Relaxed surfaces of SrMg8Al4 (I4/mmm)

Miller indices refer to the conventional cell with roughly a = 10.1 Å, c = 5.7 Å. A slab's termination, or an adsorbate's site, needn't be the most stable one. Unless it was free, the lattice is the bulk crystal's, which may come from another functional.

A (100) slab (8 Al, 16 Mg and 2 Sr atoms), relaxed in RPBE with the first 12 atoms held:
26
Lattice="5.7832 0 0 0 10.1598 0 0 0 24.0588" pbc="T T F"
Mg 0 5.08 9.917
Al 1.446 2.54 10.24
Al 4.337 2.54 10.24
Al 1.446 7.62 10.24
Al 4.337 7.62 10.24
Mg 2.892 0 10.563
Mg 2.892 5.08 11.279
Sr 0 0 12.78
Mg 2.892 2.217 12.78
Mg 0 3.579 12.78
Mg 0 6.581 12.78
Mg 2.892 7.943 12.78
Mg 0 2.926 7.594
Mg 0 7.234 7.594
Mg 2.892 1.537 7.781
Sr 2.892 5.08 7.813
Mg 2.892 8.622 7.781
Mg 0 0 8.962
Mg 2.892 5.08 14.49
Mg 2.892 0 15.123
Al 1.403 2.522 15.316
Al 4.38 2.522 15.316
Al 1.403 7.638 15.316
Al 4.38 7.638 15.316
Mg 0 5.08 15.726
Mg 0 0 16.243

A (100) slab with H added as an adsorbate (8 Al, 1 H, 16 Mg and 2 Sr atoms), relaxed in RPBE with the first 14 atoms held:
27
Lattice="5.7832 0 0 0 10.1598 0 0 0 24.0588" pbc="T T F"
Mg 0 0 6.565
Mg 0 5.08 7.083
Al 1.403 2.522 7.493
Al 4.38 2.522 7.493
Al 1.403 7.638 7.493
Al 4.38 7.638 7.493
Mg 2.892 0 7.686
Mg 2.892 5.08 8.319
Sr 0 0 10.029
Mg 2.892 2.217 10.029
Mg 0 3.579 10.029
Mg 0 6.581 10.029
Mg 2.892 7.943 10.029
Mg 2.892 5.08 11.53
Mg 2.902 0.017 12.289
Al 4.368 7.653 12.533
Al 1.431 2.555 12.607
Al 4.352 2.561 12.594
Al 1.456 7.615 12.618
Mg 5.777 5.097 12.893
Mg 0.003 0.04 13.9
Sr 2.9 5.159 15.019
Mg 2.832 8.666 15.036
Mg 2.907 1.578 15.058
Mg 5.707 7.248 15.194
Mg 0.007 2.987 15.256
H 3.879 7.279 15.972

A (100) slab with H added as an adsorbate (8 Al, 1 H, 16 Mg and 2 Sr atoms), relaxed in RPBE with the first 14 atoms held:
27
Lattice="5.7832 0 0 0 10.1598 0 0 0 24.0588" pbc="T T F"
Mg 0 0 6.565
Mg 0 5.08 7.083
Al 1.403 2.522 7.493
Al 4.38 2.522 7.493
Al 1.403 7.638 7.493
Al 4.38 7.638 7.493
Mg 2.892 0 7.686
Mg 2.892 5.08 8.319
Sr 0 0 10.029
Mg 2.892 2.217 10.029
Mg 0 3.579 10.029
Mg 0 6.581 10.029
Mg 2.892 7.943 10.029
Mg 2.892 5.08 11.53
Mg 2.892 0 12.31
Al 1.435 2.552 12.593
Al 4.35 2.552 12.593
Al 1.434 7.608 12.593
Al 4.35 7.608 12.592
Mg 0.002 5.08 12.897
Mg 5.782 10.159 13.861
Sr 2.892 5.079 14.987
Mg 2.893 1.549 15.069
H 0.018 5.081 15.132
Mg 2.894 8.609 15.069
Mg 0.002 2.853 15.22
Mg 0.002 7.303 15.22

A (100) slab (12 Al, 24 Mg and 3 Sr atoms), relaxed in r2SCAN with the first 13 atoms held:
39
Lattice="5.6974 0 0 0 10.0041 0 0 0 28.9308" pbc="T T F"
Mg 2.849 5.002 12.702
Mg 2.849 0 13.41
Al 1.424 2.501 13.728
Al 4.273 2.501 13.728
Al 1.424 7.503 13.728
Al 4.273 7.503 13.728
Mg 0 5.002 14.046
Mg 0 0 14.753
Mg 2.849 1.475 16.229
Mg 0 2.819 16.229
Sr 2.849 5.002 16.229
Mg 0 7.185 16.229
Mg 2.849 8.529 16.229
Mg 0 0 7.881
Mg 0 5.002 8.379
Al 1.382 2.476 8.767
Al 4.316 2.476 8.767
Al 1.382 7.528 8.767
Al 4.316 7.528 8.767
Mg 2.849 0 8.965
Mg 2.849 5.002 9.571
Mg 2.849 2.17 11.235
Mg 0 3.514 11.239
Mg 0 6.49 11.239
Mg 2.849 7.835 11.235
Sr 0 0 11.291
Mg 0 0 17.688
Mg 0 5.002 18.408
Al 1.44 2.497 18.735
Al 4.257 2.497 18.735
Al 1.44 7.507 18.735
Al 4.257 7.507 18.735
Mg 2.849 0 19.055
Mg 2.849 5.002 19.998
Sr 0 0 21.1
Mg 0 3.495 21.136
Mg 0 6.509 21.136
Mg 2.849 2.131 21.329
Mg 2.849 7.873 21.329

A (100) slab (24 Al, 48 Mg and 6 Sr atoms), relaxed in r2SCAN with the first 28 atoms held:
78
Lattice="10.0041 0 0 0 11.3948 0 0 0 30.4062" pbc="T T F"
Mg 5.002 2.849 12.702
Mg 5.002 8.546 12.702
Mg 0 2.849 13.41
Mg 0 8.546 13.41
Al 2.501 1.424 13.728
Al 7.503 1.424 13.728
Al 2.501 4.273 13.728
Al 7.503 4.273 13.728
Al 2.501 7.122 13.728
Al 7.503 7.122 13.728
Al 2.501 9.97 13.728
Al 7.503 9.97 13.728
Mg 5.002 0 14.046
Mg 5.002 5.697 14.046
Mg 0 0 14.753
Mg 0 5.697 14.753
Mg 2.819 0 16.229
Mg 7.185 0 16.229
Mg 1.475 2.849 16.229
Sr 5.002 2.849 16.229
Mg 8.529 2.849 16.229
Mg 2.819 5.697 16.229
Mg 7.185 5.697 16.229
Mg 1.475 8.546 16.229
Sr 5.002 8.546 16.229
Mg 8.529 8.546 16.229
Mg 0 0 17.704
Mg 0 5.697 17.704
Mg 0 0 7.874
Mg 5.002 0.002 8.358
Mg 5.002 5.696 8.358
Al 2.467 1.4 8.738
Al 7.537 1.4 8.738
Al 2.467 9.998 8.747
Al 7.537 9.998 8.747
Mg 0 2.934 8.849
Al 2.509 4.331 8.805
Al 7.495 4.331 8.805
Al 2.509 7.06 8.811
Al 7.496 7.06 8.811
Mg 0 8.461 8.852
Mg 5.002 2.861 9.561
Mg 5.002 8.535 9.562
Sr 0 5.699 11.108
Mg 3.509 0.003 11.217
Mg 6.496 0.003 11.217
Mg 2.151 2.848 11.222
Mg 7.853 2.848 11.222
Mg 2.156 8.546 11.224
Mg 7.849 8.546 11.224
Mg 3.515 5.694 11.271
Mg 6.489 5.694 11.271
Sr 0 11.391 11.28
Mg 5.002 0.019 18.406
Mg 5.002 5.677 18.418
Al 2.488 7.125 18.749
Al 7.516 7.125 18.749
Al 2.498 1.442 18.766
Al 7.506 1.442 18.766
Al 2.499 4.26 18.759
Al 7.506 4.26 18.759
Al 2.489 9.971 18.757
Al 7.515 9.971 18.757
Mg 0 2.852 19.068
Mg 0 8.548 19.087
Mg 5.002 8.537 19.685
Mg 5.002 2.853 20.022
Sr 0 0.018 21.119
Sr 0 5.69 21.124
Mg 3.513 5.757 21.194
Mg 6.491 5.757 21.194
Mg 3.517 11.351 21.193
Mg 6.487 11.351 21.193
Mg 2.153 2.861 21.357
Mg 7.851 2.861 21.357
Mg 2.137 8.55 21.356
Mg 7.867 8.55 21.356
Mg 5.002 8.609 22.572

A (101) slab (12 Al, 24 Mg and 3 Sr atoms), relaxed in r2SCAN with the first 13 atoms held:
39
Lattice="7.626 0 0 1.0641 7.5514 0 0 0 28.8573" pbc="T T F"
Mg 3.185 0.813 12.651
Al 6.03 1.926 12.651
Mg 1.249 3.04 12.651
Al 2.749 5.702 12.651
Sr 6.562 5.702 12.651
Mg 4.066 3.533 14.046
Mg 0.185 0.161 14.396
Al 4.966 1.002 15.126
Mg 6.929 3.13 15.126
Al 1.685 4.777 15.126
Mg 4.066 6.425 15.126
Mg 2.12 1.843 15.856
Mg 6.929 6.021 16.206
Sr 0.063 0.055 7.635
Al 8.124 3.587 7.746
Al 4.685 7.544 7.746
Mg 5.228 2.571 7.872
Mg 3.276 4.818 7.872
Mg 6.146 5.341 8.919
Mg 2.303 2.001 9.447
Mg 5.154 0.634 10.172
Al 7.084 2.842 10.222
Mg 1.347 5.015 10.172
Al 3.803 6.618 10.222
Mg 4.241 3.685 10.923
Mg 0.354 0.308 11.268
Al 3.904 0.116 17.589
Mg 6.751 1.208 17.565
Al 0.659 3.85 17.589
Sr 4.411 3.833 17.576
Mg 2.139 6.516 17.565
Mg 2.067 1.797 19.145
Mg 6.744 5.861 19.324
Al 7.091 2.93 19.927
Al 3.891 6.613 19.927
Mg 4.851 1.121 20.21
Mg 1.786 4.647 20.21
Mg 0.132 0.115 20.518
Mg 4.673 4.06 20.928

A (110) slab (8 Al, 16 Mg and 2 Sr atoms), relaxed in r2SCAN with the first 11 atoms held:
26
Lattice="5.6974 0 0 2.8487 7.074 0 0 0 28.0045" pbc="T T F"
Al 1.424 0 11.237
Al 4.273 0 11.237
Mg 5.697 2.494 12.28
Mg 2.849 4.58 12.28
Mg 2.849 1.543 13.231
Mg 5.697 5.531 13.231
Sr 0 0 14.774
Al 1.424 3.537 14.774
Al 4.273 3.537 14.774
Mg 2.849 1.543 16.317
Mg 5.697 5.531 16.317
Sr 2.849 0 7.702
Al 1.424 3.537 7.709
Al 4.273 3.537 7.709
Mg 5.697 1.536 9.213
Mg 2.849 5.538 9.213
Mg 2.849 2.481 10.181
Mg 5.697 4.593 10.181
Mg 5.697 2.513 17.281
Mg 2.849 4.561 17.281
Al 1.415 0 18.32
Al 4.282 0 18.32
Mg 2.849 2.409 19.412
Mg 5.697 4.665 19.412
Mg 5.697 1.64 20.28
Mg 2.849 5.434 20.28

A (111) slab (20 Al, 40 Mg and 5 Sr atoms), relaxed in r2SCAN with the first 24 atoms held:
65
Lattice="11.5127 0 0 -2.8195 11.1621 0 0 0 25.8387" pbc="T T F"
Sr 2.937 6.679 11.483
Mg 5.629 1.422 12.137
Mg 8.693 5.357 12.137
Mg 0.487 1.577 12.451
Mg 7.283 10.304 12.451
Al 0.059 4.437 12.592
Al 5.815 4.437 12.592
Al -1.351 10.019 12.592
Al 4.405 10.019 12.592
Mg -0.37 7.298 12.733
Mg 1.527 9.733 12.733
Mg 2.937 3.518 13.047
Mg 6.001 7.453 13.047
Sr 8.693 2.196 13.701
Mg 2.937 0.874 14.356
Mg 8.565 8.101 14.356
Mg 1.527 5.821 14.67
Mg 3.424 8.256 14.67
Al -1.351 5.535 14.811
Al 4.405 5.535 14.811
Al -2.761 11.116 14.811
Al 2.995 11.116 14.811
Mg 5.387 2.815 14.952
Mg 7.283 5.25 14.952
Mg -0.142 3.443 7.87
Mg -1.37 7.956 7.942
Mg 0.644 10.542 7.942
Mg 5.32 10.457 7.87
Al 2.674 2.159 8.207
Al 8.703 2.188 8.189
Mg 2.468 5.066 8.209
Mg 4.386 7.528 8.209
Al 7.255 8.041 8.207
Al 1.506 7.793 8.326
Mg 5.756 1.51 8.564
Mg 8.639 5.211 8.564
Sr -2.805 11.151 9.173
Mg -0.182 5.898 9.935
Mg 2.93 9.894 9.935
Mg 4.342 3.647 10.151
Mg 6.221 6.059 10.151
Al 7.257 3.315 10.394
Al 1.477 3.368 10.406
Al 0.063 8.917 10.359
Al 5.789 8.906 10.406
Mg 8.243 0.627 10.562
Mg 10.104 3.016 10.562
Mg 3.031 0.768 10.819
Mg 8.69 8.036 10.819
Mg 0.222 2.966 15.239
Mg 5.872 10.22 15.239
Sr 0.107 8.883 16.025
Mg 2.849 3.589 16.45
Mg 5.911 7.521 16.45
Al 10.143 1.067 16.881
Al 4.395 0.959 17.038
Mg 7.264 1.372 16.973
Mg 9.142 3.784 16.973
Al 8.84 6.666 17.038
Al 3.06 6.583 17.098
Mg 1.483 0.885 17.247
Mg 8.198 9.507 17.247
Mg 0.254 5.421 17.328
Mg 3.5 9.588 17.328
Sr 5.741 4.495 18.058

A (211) slab (12 Al, 24 Mg and 3 Sr atoms), relaxed in r2SCAN with the first 13 atoms held:
39
Lattice="7.626 0 0 -3.1924 10.6248 0 0 0 25.1885" pbc="T T F"
Mg -0.697 10.111 11.219
Mg 5.313 0.965 11.265
Mg 4.249 4.326 11.468
Al -0.532 3.341 11.986
Al 1.685 8.653 11.986
Mg 2.313 2.355 12.505
Mg 1.249 5.716 12.708
Mg 4.066 7.195 12.754
Mg -0.697 8.056 13.522
Sr 0 0 13.746
Al 3.813 0 13.746
Al -1.596 5.312 13.746
Mg 5.13 2.569 13.97
Mg 1.389 6.11 7.691
Mg 3.89 7.9 7.836
Mg 6.472 0.425 8.148
Al -1.639 9.936 8.525
Al 3.878 4.923 8.569
Mg 1.166 9.083 8.937
Mg 3.32 1.79 8.998
Mg 6.192 3.34 9.09
Mg 1.438 4.093 9.914
Sr -1.108 6.677 10.212
Al 0.532 1.369 10.278
Al 2.672 6.687 10.306
Mg 4.067 9.242 10.537
Mg 0.353 3.359 14.787
Mg 3.181 4.905 14.79
Mg 2.129 8.31 14.956
Al 2.81 1.962 15.636
Al 5.007 7.201 15.566
Mg 0.222 6.206 15.857
Mg -0.751 9.529 16.215
Mg 5.221 0.516 16.311
Al 4.037 9.207 17.084
Mg 0.463 1.353 17.174
Sr 5.402 4.024 17.233
Al 1.709 4.014 17.252
Mg 2.821 6.669 17.487

A (310) slab (32 Al, 64 Mg and 8 Sr atoms), relaxed in r2SCAN:
104
Lattice="5.6974 0 0 0 31.6358 0 0 0 28.0543" pbc="T T F"
Al 1.365 25.355 7.796
Al 4.332 25.355 7.796
Mg 0 27.873 8.197
Mg 2.849 2.813 8.291
Mg 2.849 11.992 8.284
Mg 0 18.72 8.323
Mg 0 4.149 8.47
Mg 2.849 20.009 8.519
Mg 0 1.116 9.073
Mg 2.849 16.953 9.052
Sr 0 22.234 9.161
Mg 2.849 27.511 9.242
Sr 2.849 6.201 9.293
Mg 0 11.665 9.303
Al 1.475 14.284 9.343
Al 4.222 14.284 9.343
Al 1.37 30.108 9.402
Al 4.327 30.108 9.402
Mg 0 8.407 9.738
Mg 2.849 24.175 9.899
Mg 2.849 9.655 10.291
Mg 0 16.466 10.414
Mg 0 25.501 10.422
Mg 2.849 0.65 10.471
Al 1.41 3.111 10.903
Al 4.287 3.111 10.903
Al 1.44 18.921 10.908
Al 4.257 18.921 10.908
Mg 0 5.601 11.256
Mg 2.849 21.421 11.282
Mg 2.849 12.461 11.355
Mg 0 28.326 11.408
Mg 0 13.749 11.78
Mg 2.849 29.582 11.827
Mg 0 10.586 12.123
Mg 2.849 26.464 12.161
Al 1.42 7.876 12.296
Al 4.278 7.876 12.296
Al 1.426 23.72 12.386
Al 4.272 23.72 12.386
Sr 0 0.001 12.545
Sr 2.849 15.795 12.515
Mg 2.849 5.179 12.603
Mg 0 21.006 12.583
Mg 2.849 2.063 13.227
Mg 0 17.868 13.186
Mg 2.849 10.15 13.434
Mg 0 26.015 13.481
Mg 0 3.326 13.602
Mg 2.849 19.144 13.589
Al 1.425 12.632 13.995
Al 4.272 12.632 13.995
Al 1.425 28.494 14.059
Al 4.272 28.494 14.059
Mg 0 6.164 14.452
Mg 2.849 21.983 14.465
Mg 0 15.111 14.573
Mg 2.849 30.976 14.62
Mg 2.849 7.428 14.827
Mg 0 23.258 14.869
Mg 2.849 4.311 15.451
Sr 0 9.489 15.509
Mg 0 20.12 15.471
Sr 2.849 25.332 15.539
Al 1.426 17.407 15.668
Al 4.272 17.407 15.668
Al 1.42 1.615 15.759
Al 4.278 1.615 15.759
Mg 2.849 14.662 15.893
Mg 0 30.541 15.932
Mg 2.849 11.544 16.227
Mg 0 27.378 16.274
Mg 0 12.8 16.646
Mg 2.849 28.665 16.699
Mg 0 3.89 16.799
Mg 2.849 19.706 16.772
Al 1.44 22.206 17.146
Al 4.257 22.206 17.146
Al 1.41 6.379 17.151
Al 4.287 6.379 17.151
Mg 2.849 8.841 17.584
Mg 0 15.626 17.633
Mg 0 24.661 17.64
Mg 2.849 31.471 17.764
Mg 2.849 16.951 18.156
Mg 0 1.084 18.317
Al 1.37 11.019 18.652
Al 4.327 11.019 18.652
Al 1.475 26.843 18.712
Al 4.222 26.843 18.712
Sr 2.849 3.29 18.762
Mg 2.849 13.616 18.812
Mg 0 29.462 18.751
Sr 0 18.892 18.893
Mg 0 8.375 18.981
Mg 2.849 24.174 19.003
Mg 2.849 21.118 19.535
Mg 0 5.342 19.585
Mg 0 22.407 19.731
Mg 2.849 6.678 19.764
Mg 2.849 29.134 19.77
Mg 0 13.253 19.858
Al 1.365 15.771 20.258
Al 4.332 15.771 20.258

A (112) slab (32 Al, 64 Mg and 8 Sr atoms), relaxed in r2SCAN:
104
Lattice="7.626 0 0 0 28.2959 0 0 0 25.97" pbc="T T F"
Sr 7.606 0.008 7.703
Al 3.406 0.008 7.892
Al 3.866 7.049 8.004
Mg 1.558 5.437 8.206
Mg 1.559 8.66 8.197
Mg 1.514 19.647 8.27
Mg 1.538 22.846 8.281
Mg 2.217 25.813 8.815
Mg 2.222 2.465 8.857
Mg 2.187 11.637 8.888
Mg 2.148 16.688 8.861
Al 7.14 3.617 9.089
Al 7.133 10.384 9.133
Al 7.079 17.916 9.132
Al 7.102 24.679 9.083
Mg 4.276 4.579 9.441
Mg 4.288 9.568 9.372
Mg 4.246 18.678 9.478
Mg 4.24 23.772 9.525
Mg 5.096 1.567 9.647
Mg 5.136 12.548 9.565
Mg 5.146 15.732 9.578
Mg 5.101 26.747 9.649
Sr 6.602 7.056 10.261
Al 2.786 21.228 10.294
Sr 6.647 21.247 10.263
Al 2.664 7.07 10.431
Al 2.81 14.158 10.359
Al 2.733 28.287 10.521
Mg 0.285 12.634 10.839
Mg 0.286 15.666 10.833
Mg 0.277 1.52 10.962
Mg 0.289 26.759 10.952
Mg 1.231 4.565 11.333
Mg 1.229 18.74 11.348
Mg 1.254 23.719 11.318
Mg 1.215 9.564 11.37
Al 6.001 10.624 11.65
Al 6.003 3.532 11.661
Al 6.018 17.659 11.684
Al 6.021 24.769 11.691
Mg 3.211 11.66 12.006
Mg 3.213 16.638 12.016
Mg 3.203 2.498 12.087
Mg 3.207 25.798 12.097
Mg 4.097 5.557 12.427
Mg 4.069 8.609 12.405
Mg 4.097 19.691 12.384
Mg 4.12 22.74 12.405
Al 1.676 14.146 12.929
Sr 5.509 14.145 12.924
Al 1.694 -0.002 13.041
Al 1.671 7.075 12.978
Al 1.699 21.223 12.992
Sr 5.486 28.293 13.046
Mg 6.898 19.705 13.543
Mg 6.898 5.544 13.586
Mg 6.876 8.592 13.564
Mg 6.927 22.757 13.565
Mg 0.163 11.65 13.873
Mg 0.166 16.646 13.883
Mg 0.157 2.49 13.954
Mg 0.159 25.808 13.964
Al 4.977 3.511 14.286
Al 4.975 10.621 14.279
Al 4.993 17.68 14.309
Al 4.995 24.772 14.32
Mg 2.14 4.592 14.622
Mg 2.138 18.713 14.637
Mg 2.155 23.712 14.6
Mg 2.115 9.572 14.652
Mg 3.081 12.611 15.018
Mg 3.092 15.668 15.008
Mg 3.083 1.518 15.137
Mg 3.085 26.782 15.131
Al 0.637 14.139 15.449
Al 0.705 21.218 15.539
Al 0.56 0.01 15.611
Al 0.583 7.08 15.676
Sr 4.348 7.099 15.707
Sr 4.393 21.204 15.709
Mg 5.895 12.599 16.321
Mg 5.899 15.715 16.323
Mg 5.849 1.584 16.392
Mg 6.755 9.624 16.445
Mg 5.86 26.696 16.405
Mg 6.75 4.53 16.492
Mg 6.72 18.727 16.529
Mg 6.707 23.716 16.598
Al 3.916 3.768 16.838
Al 3.863 24.532 16.837
Al 3.894 10.531 16.887
Al 3.856 17.765 16.881
Mg 1.221 2.54 17.109
Mg 1.147 16.613 17.113
Mg 1.182 25.785 17.082
Mg 1.153 11.665 17.155
Mg 1.855 5.499 17.7
Mg 1.832 8.698 17.689
Mg 1.811 19.585 17.764
Mg 1.81 22.808 17.773
Al 7.13 21.197 17.966
Al 7.589 14.156 18.078
Sr 3.39 14.156 18.267

A (001) slab (16 Al, 32 Mg and 4 Sr atoms), relaxed in r2SCAN:
52
Lattice="10.0041 0 0 0 10.0041 0 0 0 26.7948" pbc="T T F"
Al 2.265 2.265 8.025
Al 7.739 7.739 8.025
Sr 0 0 9.003
Mg 4.957 2.775 8.973
Mg 2.775 4.957 8.973
Mg 7.229 5.047 8.973
Mg 5.047 7.229 8.973
Mg 3.535 0.041 9.292
Mg 0.041 3.535 9.292
Mg 9.963 6.469 9.292
Mg 6.469 9.963 9.292
Al 7.487 2.518 10.447
Al 2.518 7.487 10.447
Al 2.596 2.596 10.718
Al 7.408 7.408 10.718
Sr 5.002 5.002 11.934
Mg 2.154 0.003 11.989
Mg 5.017 1.483 11.971
Mg 0.003 2.154 11.989
Mg 1.483 5.017 11.971
Mg 8.521 4.988 11.971
Mg 10.001 7.85 11.989
Mg 4.988 8.521 11.971
Mg 7.85 10.001 11.989
Al 7.499 2.505 13.342
Al 2.505 7.499 13.342
Al 2.497 2.497 13.452
Al 7.507 7.507 13.452
Mg 3.519 0.014 14.824
Mg 5.005 2.848 14.806
Mg 0.014 3.519 14.824
Mg 2.848 5.005 14.806
Mg 7.156 4.999 14.806
Mg 9.99 6.485 14.824
Mg 4.999 7.156 14.806
Mg 6.485 9.99 14.824
Sr 0 0 14.86
Al 7.598 2.406 16.076
Al 2.406 7.598 16.076
Al 2.485 2.485 16.348
Al 7.52 7.52 16.348
Mg 5.043 1.467 17.503
Mg 1.467 5.043 17.503
Mg 8.537 4.961 17.503
Mg 4.961 8.537 17.503
Mg 7.777 0.045 17.822
Mg 9.959 2.227 17.822
Sr 5.002 5.002 17.792
Mg 0.045 7.777 17.822
Mg 2.227 9.959 17.822
Al 7.267 2.737 18.77
Al 2.737 7.267 18.77

A (321) slab (20 Al, 40 Mg and 5 Sr atoms), relaxed in r2SCAN with the first 19 atoms held:
65
Lattice="7.626 0 0 2.3053 14.987 0 0 0 27.8728" pbc="T T F"
Mg 4.801 12.437 11.827
Mg 7.811 6.658 12.178
Al 2.749 2.33 12.689
Al 3.902 9.823 12.689
Mg 7.618 12.989 13.201
Mg 3.002 7.209 13.551
Mg 5.13 1.093 13.778
Mg 8.682 9.674 13.793
Al 1.685 4.659 13.936
Sr 5.498 4.659 13.936
Al 2.837 12.153 13.936
Mg 5.865 8.226 14.095
Mg 4.619 14.631 14.08
Mg 0.368 2.109 14.322
Mg 5.683 11.317 14.672
Al 8.247 6.989 15.184
Al 9.399 14.482 15.184
Mg 3.185 2.661 15.695
Mg 8.5 11.868 16.045
Al 0.31 0.573 8.052
Mg 4.315 3.795 8.406
Mg 9.423 12.897 8.45
Mg 3.982 6.762 8.717
Mg 5.144 0.51 8.836
Sr 4.52 10.338 8.93
Al 7.064 2.821 8.973
Al 8.22 10.345 8.976
Mg 1.206 5.217 9.053
Mg 4.697 13.924 9.083
Mg 6.974 7.782 9.179
Mg 2.266 2.024 9.684
Al 7.103 12.659 10.107
Al 6.062 5.211 10.218
Mg 2.122 8.374 10.665
Mg 5.125 2.558 11.113
Mg 1.948 11.458 11.236
Mg 3.181 5.059 11.293
Al 4.957 7.558 11.366
Al 6.093 14.971 11.466
Sr 9.894 14.968 11.527
Mg 7.985 3.558 11.625
Mg 6.755 9.959 11.557
Mg 2.989 5.756 16.26
Mg 6.557 14.328 16.349
Sr 3.4 9.323 16.417
Al 7.283 9.306 16.426
Al 6.005 1.822 16.476
Mg 7.83 4.277 16.628
Mg 3.759 12.843 16.597
Mg 5.844 6.774 16.726
Mg 1.217 0.941 17.081
Al 4.936 4.153 17.651
Al 6.158 11.613 17.813
Mg 8.703 7.236 18.209
Mg 4.022 1.56 18.625
Al 3.873 6.605 18.839
Mg 8.588 10.373 18.844
Al 4.968 14.004 18.941
Mg 2.208 4.045 18.965
Mg 5.89 8.782 19.02
Sr 8.892 13.993 18.969
Mg 6.938 2.622 19.158
Mg 3.786 11.36 19.346
Mg 6.535 5.644 19.512
Al 1.563 1.228 19.931

A (111) slab (40 Al, 80 Mg and 10 Sr atoms), relaxed in r2SCAN:
130
Lattice="11.5127 0 0 -5.8736 22.3242 0 0 0 26.493" pbc="T T F"
Sr 5.506 22.224 7.792
Mg 0.459 5.978 8.518
Mg 8.733 10.114 8.512
Mg 3.274 17.153 8.536
Mg 0.049 21.327 8.537
Mg 7.129 3.489 8.591
Mg 5.138 6.068 8.588
Mg -1.561 14.652 8.586
Mg -3.57 17.208 8.586
Mg 1.404 3.043 8.844
Al 10.047 3.426 8.796
Al 5.919 8.837 8.841
Al -0.125 8.855 8.818
Mg 6.128 11.741 8.836
Mg 4.193 14.215 8.84
Al 1.325 14.742 8.842
Al -2.915 20.059 8.794
Al 2.828 20.141 8.777
Mg 3.285 0.62 8.853
Al 4.275 3.345 8.98
Al 7.085 14.466 8.961
Mg 2.821 8.177 9.194
Mg -0.072 11.886 9.189
Mg 8.498 0.811 9.432
Mg 5.677 19.205 9.42
Sr 8.585 6.647 9.807
Sr -0.137 17.866 9.795
Mg 5.866 1.439 10.617
Mg 2.835 5.422 10.586
Mg -2.741 12.577 10.585
Mg 5.644 16.501 10.619
Mg 4.241 10.319 10.757
Mg 2.348 12.741 10.761
Mg 11.054 1.596 10.881
Mg -4.444 21.485 10.884
Al -0.039 4.425 11.023
Al 5.714 4.461 11.017
Al 1.322 9.99 11.009
Al 7.116 10.044 11.043
Al -2.997 15.587 11.018
Al -1.598 21.198 11.028
Al 4.177 21.193 11.043
Al 2.782 15.59 11.055
Mg 0.335 7.301 11.214
Mg -1.517 9.685 11.209
Mg 3.163 18.496 11.217
Mg 1.307 20.872 11.221
Mg 8.579 3.544 11.474
Mg 5.558 7.451 11.468
Mg -0.114 14.724 11.466
Mg -3.163 18.603 11.469
Sr 2.808 2.209 12.102
Sr 5.632 13.33 12.078
Mg 8.596 0.881 12.836
Mg 2.95 8.118 12.774
Mg -0.095 12.024 12.773
Mg 5.773 19.286 12.831
Mg -1.527 5.816 13.091
Mg 8.114 8.236 13.084
Mg 1.285 17.014 13.082
Mg -0.604 19.423 13.085
Al 1.351 5.535 13.247
Al 7.107 5.535 13.247
Al 2.778 11.117 13.177
Al 8.533 11.103 13.242
Al -1.586 16.698 13.247
Al 4.171 16.698 13.247
Al -0.192 22.292 13.251
Al 5.563 22.278 13.316
Mg 6.101 2.835 13.409
Mg 4.229 5.254 13.402
Mg -2.567 13.972 13.408
Mg 7.056 16.381 13.411
Mg -0.248 2.952 13.719
Mg 5.619 10.189 13.657
Mg 2.568 14.109 13.662
Mg -3.076 21.371 13.72
Sr -0.106 8.862 14.391
Sr 2.709 20.065 14.415
Mg 8.657 3.62 15.025
Mg 5.636 7.526 15.019
Mg -0.009 14.792 15.024
Mg -3.058 18.671 15.027
Mg 4.219 1.386 15.284
Mg 2.367 3.77 15.279
Mg 7.034 12.523 15.272
Mg 5.178 14.899 15.276
Al 5.559 17.805 15.438
Al 7.099 1.027 15.45
Al 1.38 1.081 15.484
Al 2.741 6.646 15.47
Al 8.501 6.61 15.476
Al -1.573 12.197 15.465
Al 4.164 12.202 15.45
Al -0.174 17.808 15.475
Mg 3.161 9.475 15.612
Mg 1.273 11.91 15.61
Mg 9.974 0.751 15.736
Mg 5.993 20.654 15.732
Mg -0.133 5.649 15.907
Mg 8.349 9.632 15.876
Mg 2.697 16.894 15.874
Mg -0.431 20.818 15.908
Sr 5.63 4.424 16.686
Sr -3.034 15.529 16.698
Mg 5.717 10.26 17.061
Mg 2.664 14.19 17.073
Mg -0.119 2.894 17.299
Mg -3.1 21.509 17.304
Al -1.572 7.726 17.513
Al 1.256 18.929 17.532
Mg 1.298 8.027 17.649
Mg -0.583 10.451 17.64
Al 2.827 2.216 17.675
Al 8.296 2.234 17.652
Al 4.168 7.645 17.697
Al -0.257 13.336 17.699
Al 5.513 13.254 17.716
Al -4.496 18.653 17.651
Mg 4.149 19.18 17.653
Mg 2.214 21.654 17.657
Mg 9.077 5.003 17.905
Mg 7.086 7.582 17.902
Mg 0.398 16.187 17.907
Mg -1.611 18.743 17.907
Mg 5.482 0.957 17.981
Mg 2.243 5.093 17.975
Mg 8.292 12.068 17.956
Mg 5.067 16.242 17.957
Sr 2.836 11.171 18.701
